Relaxed structures: Immm Ti3B4(001) on Pmmn Cu3Al(100)

7 cells of Ti3B4(001) on 3 of Cu3Al(100), with [210] along [01-1]; the film is strained by +1.3% and −1.7% in the plane and −0.2% along its normal. The learned potential PET-MAD placed the film on the substrate, for up to three pairs of terminations. DFT then relaxed up to 6 Å on each side of the interface, with the rest of the substrate held and the rest of the film rigid, and the same atoms of each slab alone.

The interface (18 Al, 56 B, 54 Cu and 42 Ti atoms), relaxed in r2SCAN+rVV10:
170
Lattice="4.4982 5.0961 0 -8.9964 5.0961 0 0 0 38.4" pbc="T T F"
Al -0.741 2.546 6.913
Al -5.239 7.642 6.913
Al -0.741 7.642 6.913
Cu -2.994 3.82 7.006
Cu 1.505 3.82 7.006
Cu -5.243 5.094 7.005
Cu -0.745 5.094 7.005
Cu 3.753 5.094 7.005
Cu -7.488 6.368 7.005
Cu -2.99 6.368 7.005
Cu 1.508 6.368 7.005
Cu -2.994 8.916 7.006
Cu -1.52 1.283 9.079
Cu -3.778 2.546 9.083
Cu 0.72 2.546 9.083
Cu -6.02 3.812 9.077
Cu -1.522 3.812 9.077
Cu 2.976 3.812 9.077
Al -8.262 5.096 9.069
Al -3.764 5.096 9.069
Al 0.734 5.096 9.069
Cu -6.018 6.379 9.079
Cu -1.52 6.379 9.079
Cu -3.778 7.642 9.083
Cu -2.994 3.824 11.149
Cu 1.504 3.824 11.149
Cu -5.249 5.095 11.146
Cu -0.75 5.095 11.146
Cu 3.748 5.095 11.146
Cu -7.493 6.366 11.149
Cu -2.995 6.366 11.149
Cu 1.504 6.366 11.149
Cu -2.994 8.92 11.149
Al -0.755 2.549 11.151
Al -5.253 7.645 11.151
Al -0.755 7.645 11.151
Cu -1.527 1.275 13.23
Cu 0.704 2.532 13.232
Cu -3.778 2.57 13.206
Cu -6.044 3.829 13.233
Cu -1.539 3.805 13.242
Cu 2.963 3.836 13.218
Al -8.3 5.095 13.247
Al -3.77 5.12 13.225
Al 0.701 5.094 13.217
Cu -6.054 6.397 13.237
Cu -1.556 6.372 13.237
Cu -3.767 7.647 13.237
Cu 1.541 3.781 15.224
Cu -5.199 5.098 15.242
Cu 1.539 6.384 15.215
Cu -2.974 3.889 15.329
Cu -0.794 5.099 15.293
Cu -7.503 6.347 15.315
Al -0.718 7.626 15.268
Al -5.206 7.683 15.322
Cu -3.022 8.946 15.322
Cu 3.729 5.136 15.428
Cu -3.003 6.415 15.449
Al -0.808 2.576 15.462
Al 0.801 5.071 17.121
Cu -6.016 3.802 17.233
Cu -5.94 6.319 17.244
Cu -3.623 2.506 17.28
Cu 0.775 2.549 17.336
Cu 2.981 3.707 17.464
Cu -1.422 6.414 17.452
Al -3.827 4.993 17.615
Al -8.161 5.128 17.565
Cu -1.6 1.147 18.033
Cu -1.328 3.895 18.021
Cu -3.73 7.609 18.063
Ti -3.113 2.891 19.742
Ti -6.281 3.621 19.711
Ti 0.77 5.075 19.733
Ti -5.666 6.528 19.716
Ti 0.16 2.156 19.751
Ti -2.411 5.814 19.786
Ti -5.03 9.427 19.784
B -1.794 1.075 20.467
B 2.058 3.252 20.531
B -1.157 3.975 20.471
B -4.358 4.719 20.503
B -7.585 5.429 20.509
B -0.511 6.896 20.533
B -3.722 7.621 20.466
B -1.477 2.526 21.364
B -4.69 3.262 21.383
B 2.376 4.716 21.381
B -0.828 5.432 21.383
B -4.048 6.171 21.374
B -7.256 6.887 21.386
B -3.398 9.072 21.375
Ti -0.189 0.706 22.253
Ti 0.453 3.617 22.254
Ti -2.761 4.346 22.253
Ti -5.973 5.074 22.253
Ti 1.095 6.531 22.252
Ti -2.117 7.261 22.254
Ti -5.331 7.984 22.253
B -1.476 2.526 23.139
B 2.379 4.715 23.148
B -0.832 5.434 23.149
B -4.046 6.169 23.145
B -3.402 9.076 23.145
B -4.688 3.258 23.152
B -7.258 6.892 23.153
B -1.797 1.072 24.071
B 2.058 3.255 24.072
B -1.154 3.98 24.071
B -4.368 4.713 24.073
B -7.579 5.436 24.073
B -0.511 6.894 24.073
B -3.724 7.622 24.073
Ti 0.132 2.162 24.782
Ti -3.081 2.89 24.782
Ti -6.294 3.618 24.782
Ti 0.774 5.074 24.782
Ti -2.439 5.802 24.782
Ti -5.652 6.53 24.782
Ti -5.009 9.442 24.782
Ti -1.798 1.07 26.575
Ti 2.058 3.254 26.575
Ti -1.155 3.982 26.575
Ti -4.368 4.71 26.575
Ti -7.581 5.438 26.575
Ti -0.513 6.894 26.575
Ti -3.726 7.622 26.575
B 0.13 2.162 27.274
B -3.083 2.89 27.274
B -6.296 3.619 27.274
B 0.773 5.074 27.274
B -2.441 5.803 27.274
B -5.654 6.53 27.274
B -5.011 9.443 27.274
B -0.19 0.707 28.19
B 0.452 3.619 28.19
B -2.761 4.347 28.19
B -5.974 5.075 28.19
B 1.095 6.531 28.19
B -2.118 7.259 28.19
B -5.331 7.987 28.19
Ti -1.476 2.527 29.09
Ti -4.689 3.255 29.09
Ti 2.38 4.711 29.09
Ti -0.833 5.439 29.09
Ti -4.046 6.167 29.09
Ti -7.259 6.895 29.09
Ti -3.403 9.079 29.09
B -0.19 0.708 29.957
B 0.452 3.62 29.957
B -2.761 4.348 29.957
B -5.974 5.076 29.957
B 1.095 6.532 29.957
B -2.118 7.26 29.957
B -5.331 7.988 29.957
B 0.129 2.164 30.888
B -3.084 2.892 30.888
B -6.297 3.62 30.888
B 0.772 5.076 30.888
B -2.441 5.804 30.888
B -5.654 6.532 30.888
B -5.011 9.444 30.888
Ti -1.798 1.071 31.536
Ti 2.058 3.255 31.536
Ti -1.155 3.983 31.536
Ti -4.368 4.711 31.536
Ti -7.581 5.439 31.536
Ti -0.512 6.895 31.536
Ti -3.725 7.623 31.536

The strained slab of Immm Ti3B4(001) alone (56 B and 42 Ti atoms), relaxed in r2SCAN+rVV10:
98
Lattice="4.4982 5.0961 0 -8.9964 5.0961 0 0 0 25.6" pbc="T T F"
Ti 0.13 2.165 6.917
Ti -3.083 2.893 6.917
Ti -6.296 3.621 6.917
Ti 0.773 5.077 6.917
Ti -2.44 5.805 6.917
Ti -5.653 6.533 6.917
Ti -5.011 9.445 6.917
B -1.797 1.073 7.603
B 2.058 3.257 7.603
B -1.155 3.985 7.603
B -4.368 4.713 7.603
B -7.581 5.441 7.603
B -0.512 6.897 7.603
B -3.725 7.625 7.603
B -1.476 2.529 8.506
B -4.689 3.257 8.506
B 2.379 4.713 8.506
B -0.834 5.441 8.506
B -4.047 6.169 8.506
B -7.26 6.897 8.506
B -3.404 9.081 8.506
Ti -0.191 0.709 9.382
Ti 0.452 3.621 9.382
Ti -2.761 4.349 9.382
Ti -5.974 5.077 9.382
Ti 1.094 6.533 9.382
Ti -2.119 7.261 9.382
Ti -5.332 7.989 9.382
B -1.476 2.529 10.278
B -4.689 3.257 10.278
B 2.379 4.713 10.278
B -0.834 5.441 10.278
B -4.046 6.169 10.278
B -7.26 6.897 10.278
B -3.404 9.081 10.278
B -1.798 1.073 11.203
B 2.058 3.257 11.203
B -1.155 3.985 11.203
B -4.368 4.713 11.203
B -7.581 5.441 11.203
B -0.512 6.897 11.203
B -3.725 7.625 11.203
Ti 0.13 2.165 11.904
Ti -3.083 2.893 11.904
Ti -6.296 3.621 11.904
Ti 0.773 5.077 11.904
Ti -2.44 5.805 11.904
Ti -5.653 6.533 11.904
Ti -5.01 9.445 11.904
Ti -1.799 1.073 13.697
Ti 2.057 3.257 13.697
Ti -1.156 3.985 13.697
Ti -4.369 4.713 13.697
Ti -7.582 5.441 13.697
Ti -0.514 6.897 13.697
Ti -3.727 7.625 13.697
B 0.129 2.165 14.396
B -3.084 2.893 14.396
B -6.297 3.622 14.396
B 0.771 5.077 14.396
B -2.442 5.805 14.396
B -5.655 6.533 14.396
B -5.012 9.446 14.396
B -0.192 0.71 15.312
B 0.451 3.622 15.312
B -2.762 4.35 15.312
B -5.975 5.078 15.312
B 1.094 6.534 15.312
B -2.119 7.262 15.312
B -5.332 7.99 15.312
Ti -1.477 2.53 16.211
Ti -4.69 3.258 16.211
Ti 2.379 4.714 16.211
Ti -0.834 5.442 16.211
Ti -4.047 6.17 16.211
Ti -7.26 6.898 16.211
Ti -3.405 9.082 16.211
B -0.192 0.711 17.079
B 0.451 3.623 17.079
B -2.762 4.351 17.079
B -5.975 5.079 17.079
B 1.094 6.535 17.079
B -2.119 7.263 17.079
B -5.332 7.991 17.079
B 0.128 2.167 18.009
B -3.085 2.895 18.009
B -6.298 3.623 18.009
B 0.771 5.079 18.009
B -2.442 5.807 18.009
B -5.655 6.535 18.009
B -5.013 9.447 18.009
Ti -1.799 1.074 18.657
Ti 2.057 3.258 18.657
Ti -1.156 3.986 18.657
Ti -4.369 4.714 18.657
Ti -7.582 5.442 18.657
Ti -0.514 6.898 18.657
Ti -3.727 7.626 18.657
